Relaxed structures from a DFT study of interstitial Al at the 30° Shockley partial in Si (Fd-3m)

They can include metastable forms and reference structures, such as a clean host or a free molecule. Learned potentials proposed many of the starting structures, and made any amorphous part.

The defect in the perfect supercell (AlSi576, charge -1), relaxed in r2SCAN:
577
Lattice="20.0042 -18.8602 0 20.0042 18.8602 0 0 0 15.3993" pbc="T T T"
Si 20.005 -16.502 0.002
Si 22.227 -15.719 0.003
Si 15.561 -13.351 0.002
Si 22.225 -13.361 0.004
Si 17.784 -12.569 0.002
Si 24.447 -12.577 0.005
Si 11.115 -10.211 0
Si 17.783 -10.213 0.003
Si 24.435 -10.217 0.008
Si 13.337 -9.428 0.001
Si 20.005 -9.429 0.003
Si 26.653 -9.43 0.015
Si 13.338 -7.071 0.002
Si 20.006 -7.072 0.003
Si 26.661 -7.07 0.004
Si 8.892 -6.286 0.001
Si 15.561 -6.287 0.002
Si 22.227 -6.286 0.003
Si 28.885 -6.284 0.017
Si 8.892 -3.929 0.002
Si 15.561 -3.931 0.003
Si 22.227 -3.929 0.002
Si 4.444 -3.145 0
Si 11.115 -3.146 0.003
Si 17.784 -3.147 0.003
Si 24.449 -3.141 0.001
Si 31.087 -3.062 0.042
Si 4.444 -0.788 0.001
Si 11.115 -0.789 0.003
Si 17.784 -0.79 0.002
Si 24.449 -0.783 -0.001
Si 37.786 -0.782 -0.001
Si 31.1 -0.721 0.023
Si 0.001 -0.001 0.001
Si 6.668 -0.006 0.003
Si 13.339 -0.007 0.004
Si 20.005 -0.002 0.001
Si 26.67 0.005 -0.001
Si 33.342 0.019 0.002
Si 13.339 2.349 0.004
Si 6.666 2.351 0.004
Si 20.005 2.355 0
Si 33.342 2.374 0.001
Si 8.89 3.132 0.004
Si 15.563 3.13 0.004
Si 22.227 3.144 -0.001
Si 28.891 3.156 0
Si 35.566 3.154 0.001
Si 8.883 5.488 0.006
Si 15.566 5.485 0.007
Si 28.893 5.511 -0.002
Si 11.114 6.254 0.01
Si 17.785 6.281 0
Si 31.118 6.293 -0.001
Si 11.099 8.61 0.021
Si 17.786 8.638 0.001
Si 13.365 9.366 0.048
Si 26.672 9.434 -0.001
Si 13.357 11.753 0.04
Si 26.673 11.79 -0.001
Si 22.226 14.93 -0.001
Si 18.893 -15.716 1.926
Si 18.893 -13.358 1.927
Si 25.559 -13.364 1.929
Si 14.449 -12.567 1.926
Si 21.115 -12.574 1.929
Si 14.449 -10.211 1.927
Si 21.11 -10.217 1.93
Si 27.776 -10.224 1.929
Si 10.003 -9.427 1.925
Si 16.672 -9.428 1.928
Si 23.33 -9.43 1.933
Si 10.004 -7.07 1.925
Si 16.672 -7.072 1.928
Si 23.334 -7.073 1.929
Si 30 -7.081 1.932
Si 12.227 -6.287 1.927
Si 18.895 -6.288 1.928
Si 25.555 -6.285 1.93
Si 32.214 -6.287 1.932
Si 5.556 -3.929 1.925
Si 12.227 -3.93 1.928
Si 18.895 -3.932 1.927
Si 25.559 -3.927 1.926
Si 32.229 -3.922 1.918
Si 7.78 -3.145 1.927
Si 14.45 -3.147 1.928
Si 21.117 -3.144 1.927
Si 27.782 -3.14 1.924
Si 34.45 -3.138 1.922
Si 1.112 -0.786 1.925
Si 7.78 -0.789 1.928
Si 14.45 -0.791 1.929
Si 21.116 -0.787 1.925
Si 27.782 -0.779 1.924
Si 34.451 -0.779 1.923
Si 3.335 -0.002 1.926
Si 10.004 -0.006 1.929
Si 16.673 -0.008 1.928
Si 23.338 0.001 1.924
Si 29.992 0.04 1.943
Si 36.675 0.003 1.924
Si 16.674 2.348 1.928
Si 3.334 2.356 1.928
Si 10.003 2.35 1.93
Si 23.339 2.358 1.923
Si 29.998 2.389 1.934
Si 36.675 2.361 1.925
Si 5.557 3.139 1.929
Si 12.228 3.129 1.931
Si 18.895 3.139 1.925
Si 25.56 3.147 1.923
Si 32.228 3.155 1.926
Si 12.23 5.484 1.936
Si 18.896 5.496 1.925
Si 25.561 5.504 1.923
Si 32.229 5.511 1.926
Si 14.458 6.249 1.94
Si 7.777 6.28 1.93
Si 21.117 6.286 1.923
Si 27.782 6.294 1.924
Si 21.119 8.643 1.922
Si 27.784 8.65 1.923
Si 9.993 9.423 1.936
Si 16.684 9.427 1.929
Si 23.339 9.431 1.922
Si 16.674 11.786 1.924
Si 23.339 11.789 1.923
Si 18.895 12.574 1.922
Si 25.561 12.575 1.924
Si 18.892 14.932 1.922
Si 21.115 15.717 1.923
Si 14.484 8.595 1.98
Si 8.892 -6.286 3.85
Si 28.894 -3.927 3.848
Si 35.562 -3.927 3.847
Si 4.446 -3.144 3.85
Si 31.115 -3.139 3.846
Si 24.447 -0.784 3.85
Si 31.115 -0.778 3.847
Si 37.786 -0.784 3.848
Si 0 0 3.85
Si 26.668 0.004 3.849
Si 33.338 0.005 3.848
Si 20.006 2.355 3.849
Si 26.67 2.362 3.849
Si 33.339 2.363 3.849
Si 22.227 3.144 3.848
Si 35.563 3.146 3.85
Si 22.228 5.501 3.847
Si 17.785 6.282 3.85
Si 24.45 6.289 3.847
Si 24.452 8.646 3.847
Si 20.013 9.429 3.849
Si 26.673 9.436 3.847
Si 13.337 11.787 3.849
Si 20.007 11.787 3.848
Si 26.674 11.792 3.848
Si 15.558 12.575 3.845
Si 22.229 12.574 3.847
Si 22.227 14.931 3.848
Si 17.781 15.718 3.847
Si 20.005 -16.503 3.851
Si 22.227 -15.718 3.852
Si 15.559 -13.356 3.851
Si 22.227 -13.36 3.853
Si 17.782 -12.572 3.852
Si 24.449 -12.575 3.854
Si 11.114 -10.211 3.85
Si 17.78 -10.215 3.853
Si 24.447 -10.217 3.853
Si 13.337 -9.427 3.851
Si 20.002 -9.43 3.854
Si 26.669 -9.431 3.854
Si 13.338 -7.071 3.852
Si 20.003 -7.073 3.854
Si 26.668 -7.073 3.852
Si 15.56 -6.288 3.853
Si 22.224 -6.286 3.854
Si 28.889 -6.285 3.853
Si 8.892 -3.93 3.851
Si 15.562 -3.932 3.853
Si 22.227 -3.929 3.852
Si 11.115 -3.146 3.853
Si 17.784 -3.149 3.852
Si 24.448 -3.142 3.851
Si 4.447 -0.787 3.851
Si 11.116 -0.79 3.853
Si 17.785 -0.794 3.851
Si 6.669 -0.003 3.852
Si 13.339 -0.009 3.854
Si 20.005 -0.003 3.85
Si 13.341 2.347 3.856
Si 6.669 2.355 3.853
Si 8.892 3.139 3.853
Si 15.565 3.125 3.858
Si 28.888 3.162 3.856
Si 8.891 5.496 3.854
Si 15.569 5.479 3.862
Si 28.892 5.515 3.853
Si 11.114 6.28 3.854
Si 31.117 6.294 3.85
Si 11.115 8.637 3.853
Si 17.792 8.642 3.852
Si 13.336 9.427 3.856
Si 18.893 -15.716 5.775
Si 18.893 -13.359 5.776
Si 25.561 -13.362 5.778
Si 14.447 -12.571 5.775
Si 21.116 -12.574 5.777
Si 14.447 -10.213 5.776
Si 21.115 -10.216 5.777
Si 27.783 -10.219 5.777
Si 10.002 -9.425 5.775
Si 16.669 -9.43 5.777
Si 23.337 -9.43 5.778
Si 10.003 -7.069 5.775
Si 16.67 -7.073 5.778
Si 23.337 -7.073 5.777
Si 30.006 -7.074 5.774
Si 12.226 -6.286 5.777
Si 18.893 -6.289 5.778
Si 25.558 -6.286 5.776
Si 32.227 -6.283 5.77
Si 5.557 -3.928 5.775
Si 12.227 -3.931 5.777
Si 18.895 -3.932 5.778
Si 25.561 -3.928 5.774
Si 32.228 -3.925 5.771
Si 7.78 -3.144 5.776
Si 14.45 -3.149 5.778
Si 21.116 -3.145 5.776
Si 27.782 -3.14 5.773
Si 34.45 -3.14 5.771
Si 1.112 -0.786 5.774
Si 7.781 -0.788 5.777
Si 14.451 -0.793 5.778
Si 21.116 -0.787 5.775
Si 27.782 -0.783 5.772
Si 34.451 -0.782 5.772
Si 3.335 -0.001 5.775
Si 10.004 -0.004 5.778
Si 16.676 -0.015 5.777
Si 23.337 0.001 5.774
Si 30.004 0.004 5.772
Si 36.674 0.002 5.773
Si 16.679 2.338 5.776
Si 3.335 2.357 5.777
Si 10.004 2.353 5.778
Si 23.337 2.359 5.773
Si 30.005 2.364 5.773
Si 36.674 2.36 5.774
Si 5.558 3.141 5.777
Si 12.227 3.136 5.777
Si 18.896 3.139 5.774
Si 25.558 3.147 5.772
Si 32.227 3.149 5.773
Si 12.227 5.493 5.777
Si 18.898 5.497 5.773
Si 25.56 5.505 5.772
Si 32.228 5.506 5.774
Si 7.78 6.284 5.778
Si 14.449 6.28 5.775
Si 21.119 6.286 5.772
Si 27.778 6.301 5.773
Si 14.452 8.639 5.771
Si 21.125 8.643 5.771
Si 27.782 8.655 5.774
Si 10 9.428 5.776
Si 16.672 9.43 5.771
Si 23.344 9.432 5.772
Si 16.671 11.788 5.77
Si 23.342 11.789 5.772
Si 18.893 12.574 5.771
Si 25.563 12.575 5.773
Si 18.893 14.932 5.772
Si 21.115 15.717 5.773
Si 20.005 -16.503 7.7
Si 22.228 -15.718 7.701
Si 15.559 -13.356 7.7
Si 22.227 -13.36 7.702
Si 17.782 -12.572 7.701
Si 24.449 -12.575 7.702
Si 11.114 -10.211 7.699
Si 17.781 -10.215 7.701
Si 24.447 -10.217 7.702
Si 13.336 -9.427 7.701
Si 20.002 -9.43 7.701
Si 26.67 -9.43 7.7
Si 13.337 -7.071 7.702
Si 20.004 -7.073 7.702
Si 26.67 -7.073 7.7
Si 8.892 -6.286 7.7
Si 15.56 -6.288 7.703
Si 22.225 -6.286 7.701
Si 28.891 -6.284 7.695
Si 8.892 -3.929 7.701
Si 15.561 -3.932 7.703
Si 22.227 -3.929 7.701
Si 28.894 -3.926 7.698
Si 35.563 -3.927 7.695
Si 4.446 -3.143 7.699
Si 11.115 -3.146 7.702
Si 17.784 -3.149 7.703
Si 24.449 -3.141 7.699
Si 31.116 -3.139 7.698
Si 4.447 -0.787 7.7
Si 11.115 -0.79 7.702
Si 17.785 -0.793 7.703
Si 24.448 -0.784 7.697
Si 31.116 -0.778 7.697
Si 37.786 -0.784 7.697
Si 0.001 0 7.699
Si 6.67 -0.002 7.701
Si 13.339 -0.007 7.702
Si 20.005 -0.003 7.7
Si 26.669 0.004 7.696
Si 33.339 0.005 7.696
Si 13.34 2.349 7.7
Si 6.669 2.355 7.702
Si 20.006 2.355 7.699
Si 26.67 2.362 7.697
Si 33.34 2.363 7.697
Si 8.892 3.139 7.702
Si 15.566 3.125 7.695
Si 22.227 3.143 7.699
Si 35.563 3.146 7.699
Si 28.888 3.161 7.689
Si 8.891 5.497 7.702
Si 15.569 5.479 7.688
Si 22.228 5.501 7.698
Si 28.892 5.515 7.694
Si 11.114 6.279 7.7
Si 17.786 6.282 7.696
Si 24.45 6.289 7.698
Si 31.117 6.293 7.697
Si 11.115 8.636 7.696
Si 17.794 8.642 7.689
Si 24.452 8.646 7.698
Si 13.335 9.428 7.687
Si 20.013 9.43 7.692
Si 26.673 9.436 7.7
Si 13.337 11.788 7.693
Si 20.009 11.788 7.692
Si 26.673 11.792 7.7
Si 15.559 12.576 7.694
Si 22.231 12.574 7.695
Si 22.228 14.931 7.698
Si 17.782 15.718 7.696
Si 18.894 -15.715 9.625
Si 18.893 -13.358 9.626
Si 25.559 -13.363 9.627
Si 14.449 -12.567 9.624
Si 21.116 -12.573 9.626
Si 14.448 -10.211 9.625
Si 21.111 -10.216 9.625
Si 27.777 -10.223 9.625
Si 10.002 -9.427 9.625
Si 16.672 -9.428 9.626
Si 23.332 -9.43 9.623
Si 10.003 -7.07 9.625
Si 16.672 -7.072 9.628
Si 23.336 -7.072 9.626
Si 30.002 -7.08 9.616
Si 12.226 -6.287 9.627
Si 18.895 -6.288 9.628
Si 25.558 -6.283 9.622
Si 32.218 -6.286 9.611
Si 5.556 -3.928 9.625
Si 12.226 -3.93 9.627
Si 18.895 -3.932 9.627
Si 25.561 -3.926 9.624
Si 32.231 -3.921 9.626
Si 7.78 -3.145 9.626
Si 14.45 -3.147 9.627
Si 21.117 -3.144 9.626
Si 27.783 -3.139 9.622
Si 34.451 -3.137 9.618
Si 1.113 -0.786 9.623
Si 7.78 -0.788 9.626
Si 14.45 -0.791 9.627
Si 21.117 -0.787 9.625
Si 27.782 -0.778 9.621
Si 34.452 -0.778 9.621
Si 3.335 -0.001 9.625
Si 10.003 -0.005 9.627
Si 16.673 -0.007 9.627
Si 23.338 0.001 9.623
Si 29.992 0.039 9.601
Si 36.675 0.004 9.622
Si 16.674 2.349 9.624
Si 3.334 2.356 9.626
Si 10.003 2.352 9.626
Si 23.339 2.358 9.623
Si 29.999 2.388 9.612
Si 36.675 2.362 9.623
Si 5.557 3.14 9.627
Si 12.227 3.133 9.626
Si 18.895 3.139 9.624
Si 25.56 3.147 9.622
Si 32.228 3.155 9.62
Si 12.228 5.488 9.62
Si 18.896 5.496 9.621
Si 25.561 5.504 9.622
Si 32.23 5.511 9.622
Si 7.778 6.281 9.626
Si 14.458 6.25 9.61
Si 21.117 6.286 9.622
Si 27.782 6.294 9.622
Si 14.491 8.596 9.557
Si 21.118 8.644 9.62
Si 27.784 8.65 9.624
Si 9.994 9.426 9.612
Si 16.69 9.429 9.613
Si 23.339 9.432 9.622
Si 16.679 11.788 9.613
Si 23.339 11.789 9.621
Si 18.899 12.574 9.617
Si 25.561 12.575 9.623
Si 18.893 14.932 9.621
Si 21.116 15.717 9.622
Si 20.005 -16.502 11.549
Si 15.561 -13.351 11.549
Si 11.114 -10.211 11.55
Si 24.437 -10.218 11.547
Si 26.655 -9.429 11.54
Si 26.666 -7.069 11.549
Si 28.89 -6.283 11.532
Si 35.558 -3.921 11.544
Si 4.445 -3.145 11.549
Si 24.449 -3.141 11.549
Si 31.091 -3.063 11.505
Si 24.449 -0.783 11.548
Si 37.786 -0.782 11.547
Si 31.101 -0.722 11.521
Si 0.002 0 11.547
Si 26.67 0.006 11.546
Si 33.342 0.019 11.542
Si 20.006 2.355 11.549
Si 26.671 2.363 11.547
Si 33.342 2.374 11.545
Si 22.227 3.143 11.548
Si 28.891 3.156 11.546
Si 35.567 3.154 11.547
Si 15.566 5.488 11.544
Si 22.228 5.501 11.547
Si 28.893 5.511 11.548
Si 17.786 6.28 11.547
Si 24.449 6.289 11.547
Si 31.118 6.293 11.548
Si 11.101 8.618 11.53
Si 17.787 8.637 11.542
Si 24.45 8.646 11.547
Si 13.376 9.359 11.489
Si 20.008 9.429 11.545
Si 26.672 9.434 11.548
Si 13.366 11.752 11.495
Si 20.007 11.787 11.544
Si 26.672 11.79 11.549
Si 15.579 12.573 11.544
Si 22.229 12.573 11.546
Si 22.226 14.93 11.548
Si 17.78 15.717 11.547
Si 22.227 -15.718 11.55
Si 22.226 -13.36 11.551
Si 17.784 -12.569 11.55
Si 24.448 -12.576 11.551
Si 17.783 -10.213 11.551
Si 13.337 -9.428 11.551
Si 20.005 -9.429 11.552
Si 13.338 -7.071 11.552
Si 20.006 -7.072 11.552
Si 8.891 -6.286 11.55
Si 15.56 -6.287 11.552
Si 22.228 -6.285 11.551
Si 8.892 -3.929 11.551
Si 15.561 -3.931 11.552
Si 22.228 -3.928 11.55
Si 28.895 -3.919 11.552
Si 11.115 -3.146 11.552
Si 17.784 -3.147 11.552
Si 4.445 -0.788 11.55
Si 11.115 -0.789 11.552
Si 17.784 -0.79 11.551
Si 6.668 -0.005 11.551
Si 13.338 -0.007 11.552
Si 20.006 -0.002 11.55
Si 6.666 2.352 11.552
Si 13.339 2.35 11.551
Si 8.89 3.133 11.552
Si 15.562 3.132 11.55
Si 8.884 5.49 11.55
Si 11.114 6.257 11.551
Si 12.178 10.551 13.441
Si 18.904 -15.703 13.475
Si 25.544 -13.379 13.478
Si 18.899 -13.349 13.476
Si 14.449 -12.568 13.475
Si 21.121 -12.568 13.477
Si 27.696 -10.265 13.477
Si 14.449 -10.212 13.476
Si 21.116 -10.213 13.477
Si 10.002 -9.427 13.474
Si 16.672 -9.428 13.476
Si 23.337 -9.427 13.477
Si 10.003 -7.07 13.475
Si 16.672 -7.072 13.477
Si 23.338 -7.071 13.476
Si 29.943 -7.109 13.474
Si 12.226 -6.286 13.476
Si 18.895 -6.287 13.477
Si 25.559 -6.282 13.475
Al 32.24 -5.945 13.47
Si 5.556 -3.929 13.475
Si 12.226 -3.93 13.477
Si 18.895 -3.931 13.477
Si 25.559 -3.926 13.474
Si 32.226 -3.595 13.474
Si 7.78 -3.145 13.476
Si 14.45 -3.147 13.477
Si 21.117 -3.144 13.476
Si 27.779 -3.135 13.472
Si 34.5 -3.066 13.469
Si 1.108 -0.789 13.474
Si 7.78 -0.789 13.477
Si 14.45 -0.79 13.477
Si 21.117 -0.787 13.475
Si 27.782 -0.777 13.472
Si 34.48 -0.725 13.471
Si 3.331 -0.006 13.475
Si 10.003 -0.006 13.477
Si 16.673 -0.006 13.476
Si 23.338 0.001 13.473
Si 30 0.021 13.471
Si 36.698 0.036 13.473
Si 3.328 2.349 13.476
Si 16.674 2.35 13.476
Si 10.002 2.351 13.478
Si 23.338 2.359 13.473
Si 30.003 2.375 13.472
Si 36.687 2.385 13.474
Si 5.549 3.128 13.478
Si 12.227 3.13 13.478
Si 18.895 3.14 13.474
Si 25.56 3.147 13.472
Si 32.228 3.152 13.473
Si 12.227 5.484 13.479
Si 18.895 5.497 13.473
Si 25.561 5.505 13.472
Si 32.229 5.509 13.474
Si 7.762 6.25 13.478
Si 14.455 6.255 13.477
Si 21.117 6.286 13.472
Si 27.782 6.294 13.473
Si 14.473 8.61 13.473
Si 21.117 8.643 13.471
Si 27.783 8.651 13.473
Si 9.921 9.352 13.479
Si 16.684 9.422 13.47
Si 23.339 9.431 13.472
Si 16.68 11.779 13.469
Si 23.339 11.788 13.472
Si 18.898 12.573 13.469
Si 25.561 12.574 13.473
Si 18.89 14.93 13.472
Si 21.113 15.714 13.473
Si 28.892 -3.919 15.394
Si 35.556 -3.923 15.395
Si 26.671 2.363 15.398
Si 22.228 5.501 15.397
Si 24.449 6.289 15.397
Si 24.45 8.646 15.397
Si 20.007 9.429 15.396
Si 20.005 11.786 15.396
Si 15.572 12.572 15.389
Si 22.228 12.573 15.397
Si 17.779 15.717 15.396
